Relaxed surfaces of LaCa5CoGe5 (P21/m)

Miller indices refer to the conventional cell with roughly a = 9.0 Å, b = 12.2 Å, c = 5.9 Å, beta = 112.2°. A slab's termination, or an adsorbate's site, needn't be the most stable one. Unless it was free, the lattice is the bulk crystal's, which may come from another functional.

A (001) slab (40 Ca, 8 Co, 40 Ge and 8 La atoms), relaxed in r2SCAN:
96
Lattice="12.4925 0 0 0 17.9321 0 0 0 24.2686" pbc="T T F"
La 9.369 4.475 7.837
La 9.369 13.441 7.837
Ca 9.369 8.897 7.929
Ca 9.369 17.863 7.929
Ca 1.064 4.394 8.024
Ca 5.182 4.394 8.024
Ca 1.064 13.36 8.024
Ca 5.182 13.36 8.024
Ca 1.077 8.955 8.053
Ca 5.17 8.955 8.053
Ca 1.077 17.921 8.053
Ca 5.17 17.921 8.053
Ge 7.326 2.2 8.531
Ge 11.412 2.2 8.531
Ge 7.326 11.166 8.531
Ge 11.412 11.166 8.531
Ge 7.263 6.656 8.639
Ge 11.475 6.656 8.639
Ge 7.263 15.622 8.639
Ge 11.475 15.622 8.639
Ge 3.123 6.691 8.664
Ge 3.123 15.657 8.664
Co 3.123 2.217 9.253
Co 3.123 11.183 9.253
Co 9.369 6.59 9.678
Co 9.369 15.556 9.678
Ge 9.369 2.202 10.091
Ge 9.369 11.168 10.091
Ge 0.997 2.166 10.207
Ge 5.249 2.166 10.207
Ge 0.997 11.132 10.207
Ge 5.249 11.132 10.207
Ge 1.085 6.666 10.254
Ge 5.162 6.666 10.254
Ge 1.085 15.632 10.254
Ge 5.162 15.632 10.254
Ca 7.301 8.858 10.837
Ca 11.437 8.858 10.837
Ca 7.301 17.824 10.837
Ca 11.437 17.824 10.837
Ca 7.275 4.451 10.88
Ca 11.464 4.451 10.88
Ca 7.275 13.417 10.88
Ca 11.464 13.417 10.88
La 3.123 4.423 11.006
La 3.123 13.389 11.006
Ca 3.123 8.894 11.055
Ca 3.123 17.86 11.055
Ca 9.369 6.657 13.214
Ca 9.369 15.623 13.214
La 9.369 2.162 13.263
La 9.369 11.128 13.263
Ca 1.029 2.134 13.389
Ca 5.218 2.134 13.389
Ca 1.055 6.693 13.432
Ca 5.191 6.693 13.432
Ca 1.029 11.1 13.389
Ca 5.218 11.1 13.389
Ca 1.055 15.659 13.432
Ca 5.191 15.659 13.432
Ge 7.331 8.885 14.014
Ge 11.408 8.885 14.014
Ge 7.331 17.851 14.014
Ge 11.408 17.851 14.014
Ge 7.243 4.419 14.061
Ge 11.495 4.419 14.061
Ge 7.243 13.385 14.061
Ge 11.495 13.385 14.061
Ge 3.123 4.384 14.178
Ge 3.123 13.35 14.178
Co 3.123 8.962 14.59
Co 3.123 17.928 14.59
Co 9.369 4.369 15.016
Co 9.369 13.335 15.016
Ge 1.017 8.895 15.63
Ge 5.229 8.895 15.63
Ge 9.369 8.86 15.604
Ge 9.369 17.826 15.604
Ge 1.017 17.861 15.63
Ge 5.229 17.861 15.63
Ge 1.08 4.385 15.738
Ge 5.166 4.385 15.738
Ge 1.08 13.351 15.738
Ge 5.166 13.351 15.738
Ca 7.31 2.191 16.245
Ca 11.429 2.191 16.245
Ca 7.323 6.596 16.216
Ca 11.416 6.596 16.216
Ca 7.31 11.157 16.245
Ca 11.429 11.157 16.245
Ca 7.323 15.562 16.216
Ca 11.416 15.562 16.216
Ca 3.123 6.654 16.339
Ca 3.123 15.62 16.339
La 3.123 2.11 16.432
La 3.123 11.076 16.432
